Relaxed structures from a DFT study of an adlayer of PhEt on Mo(321)

They can include metastable forms and reference structures, such as a clean host or a free molecule. Learned potentials proposed many of the starting structures, and made any amorphous part.

A slab (C32H40Mo66), relaxed in rev-vdW-DF2 with the first 30 atoms held:
138
Lattice="9.9571 0 0 -1.9914 11.1768 0 0 0 30" pbc="T T F"
Mo 0 0 6
Mo 7.966 1.863 6
Mo 5.974 3.726 6
Mo 3.983 5.588 6
Mo 1.991 7.451 6
Mo 0 9.314 6
Mo 2.987 0.532 6.841
Mo 0.996 2.395 6.841
Mo 8.961 4.258 6.841
Mo 6.97 6.121 6.841
Mo 4.978 7.983 6.841
Mo 2.987 9.846 6.841
Mo 5.974 1.065 7.683
Mo 3.983 2.927 7.683
Mo 1.991 4.79 7.683
Mo 0 6.653 7.683
Mo 7.966 8.516 7.683
Mo 5.974 10.379 7.683
Mo 8.961 1.597 8.525
Mo 6.97 3.46 8.525
Mo 4.978 5.322 8.525
Mo 2.987 7.185 8.525
Mo 0.996 9.048 8.525
Mo -0.996 10.911 8.525
Mo 3.983 0.266 9.366
Mo 1.991 2.129 9.366
Mo 0 3.992 9.366
Mo 7.966 5.854 9.366
Mo 5.974 7.717 9.366
Mo 3.983 9.58 9.366
Mo 6.973 0.805 10.22
Mo 4.994 2.672 10.249
Mo 3.002 4.52 10.217
Mo 1.017 6.4 10.203
Mo -0.975 8.276 10.22
Mo 6.987 10.113 10.202
Mo 0.025 1.31 11.037
Mo 5.986 5.031 11.011
Mo 7.999 3.172 11.06
Mo 4.024 6.881 11.067
Mo 2.036 8.781 11.086
Mo 0.04 10.618 11.065
Mo -0.98 5.581 11.832
Mo 2.993 1.844 11.873
Mo 1.033 3.751 11.873
Mo 6.99 7.449 11.863
Mo 5.013 9.308 11.894
Mo 2.982 11.169 11.896
Mo 8.004 0.461 12.73
Mo 0.07 7.917 12.716
Mo 6.042 2.31 12.828
Mo 2.048 6.087 12.754
Mo 7.983 9.796 12.809
Mo 3.997 4.196 12.901
Mo 0.968 1.163 13.421
Mo 8.942 2.905 13.457
Mo 6.987 4.806 13.472
Mo 5.008 6.718 13.487
Mo 3.026 8.502 13.487
Mo 1.001 10.313 13.751
Mo 0.011 5.318 14.224
Mo 8.018 7.18 14.22
Mo 3.884 1.537 14.274
Mo 4.062 10.867 14.274
Mo 1.834 3.456 14.399
Mo 5.945 8.993 14.402
C 6.924 3.135 14.997
C 5.146 4.841 14.982
C -0.99 10.645 15.011
H 0.244 0.318 15.135
C 5.887 2.063 15.312
C 4.106 3.769 15.31
C 8.279 9.311 15.259
H 7.923 2.794 15.404
H 4.797 5.819 15.431
C 0.735 8.66 15.433
C 6.524 4.496 15.491
H 1.475 7.857 15.583
C -0.702 8.237 15.636
C 0.194 10.941 15.835
H 6.365 1.252 15.888
C 4.649 2.55 15.935
H 3.286 4.227 15.901
H 7.514 9.454 16.043
H -0.427 4.644 16.137
C 1.063 9.886 16.133
H 4.019 10.421 16.246
H 2.262 0.736 16.331
C 0.69 4.5 16.313
C 5.109 10.094 16.326
H 0.42 2.317 16.413
H 4.46 7.986 16.422
C 1.09 3.142 16.673
H -0.892 7.83 16.653
C 5.255 8.688 16.694
H 7.839 0.925 16.886
H 4.352 2.248 16.944
C 6.898 4.968 16.896
H 7.652 5.779 16.863
H 0.931 6.585 16.941
C 1.292 5.567 17.088
C 5.922 11.031 17.096
H 2.818 9.204 17.164
H 5.991 5.419 17.336
C 1.992 9.915 17.312
H 8.328 3.415 17.507
H 2.426 10.92 17.46
C 2.025 2.951 17.73
C 6.139 8.324 17.746
C 7.391 3.876 17.852
H 6.641 3.078 17.965
C 2.271 5.33 18.017
H 6.189 7.276 18.042
H 2.238 1.929 18.06
C 6.783 10.643 18.092
H 9.493 1.464 18.382
C 2.665 3.997 18.363
C 6.9 9.253 18.417
H 2.722 6.175 18.548
H 0.807 8.491 18.484
C 1.237 9.499 18.587
H 7.591 4.303 18.848
H 0.412 10.192 18.805
H 0.659 0.202 18.899
C 9.549 0.486 18.884
H 7.572 8.94 19.219
H 4.568 4.391 19.265
H 4.01 2.721 19.434
H 1.922 9.492 19.449
C 3.672 3.772 19.457
C 9.046 0.626 20.326
H 7.997 0.959 20.337
H 9.646 1.364 20.88
C 3.125 4.102 20.853
H 2.792 5.149 20.91
H 7.107 10.847 20.866
H 2.26 3.464 21.089
H 3.891 3.947 21.627

A slab (Mo66), relaxed in rev-vdW-DF2 with the first 30 atoms held:
66
Lattice="9.9571 0 0 -1.9914 11.1768 0 0 0 30" pbc="T T F"
Mo 0 0 6
Mo 7.966 1.863 6
Mo 5.974 3.726 6
Mo 3.983 5.588 6
Mo 1.991 7.451 6
Mo 0 9.314 6
Mo 2.987 0.532 6.841
Mo 0.996 2.395 6.841
Mo 8.961 4.258 6.841
Mo 6.97 6.121 6.841
Mo 4.978 7.983 6.841
Mo 2.987 9.846 6.841
Mo 5.974 1.065 7.683
Mo 3.983 2.927 7.683
Mo 1.991 4.79 7.683
Mo 0 6.653 7.683
Mo 7.966 8.516 7.683
Mo 5.974 10.379 7.683
Mo 8.961 1.597 8.525
Mo 6.97 3.46 8.525
Mo 4.978 5.322 8.525
Mo 2.987 7.185 8.525
Mo 0.996 9.048 8.525
Mo -0.996 10.911 8.525
Mo 3.983 0.266 9.366
Mo 1.991 2.129 9.366
Mo 0 3.992 9.366
Mo 7.966 5.854 9.366
Mo 5.974 7.717 9.366
Mo 3.983 9.58 9.366
Mo 6.992 0.789 10.217
Mo 5 2.651 10.217
Mo 3.009 4.514 10.217
Mo 1.018 6.376 10.217
Mo -0.973 8.24 10.217
Mo 6.992 10.102 10.217
Mo 0.039 1.303 11.071
Mo 8.005 3.166 11.07
Mo 6.014 5.028 11.071
Mo 4.023 6.891 11.071
Mo 2.031 8.754 11.071
Mo 0.039 10.617 11.071
Mo 3.025 1.839 11.907
Mo 1.033 3.702 11.907
Mo -0.958 5.566 11.907
Mo 7.008 7.429 11.907
Mo 5.018 9.291 11.907
Mo 3.025 11.154 11.907
Mo 7.992 0.516 12.774
Mo 6.001 2.378 12.775
Mo 4.01 4.242 12.774
Mo 2.019 6.105 12.774
Mo 0.027 7.966 12.774
Mo 7.991 9.829 12.774
Mo 0.965 1.085 13.484
Mo 8.931 2.947 13.483
Mo 6.941 4.811 13.484
Mo 4.948 6.674 13.484
Mo 2.956 8.536 13.484
Mo 0.966 10.399 13.484
Mo 3.966 1.569 14.223
Mo 1.973 3.435 14.221
Mo -0.019 5.298 14.223
Mo 7.949 7.158 14.222
Mo 5.957 9.021 14.222
Mo 3.962 10.886 14.222
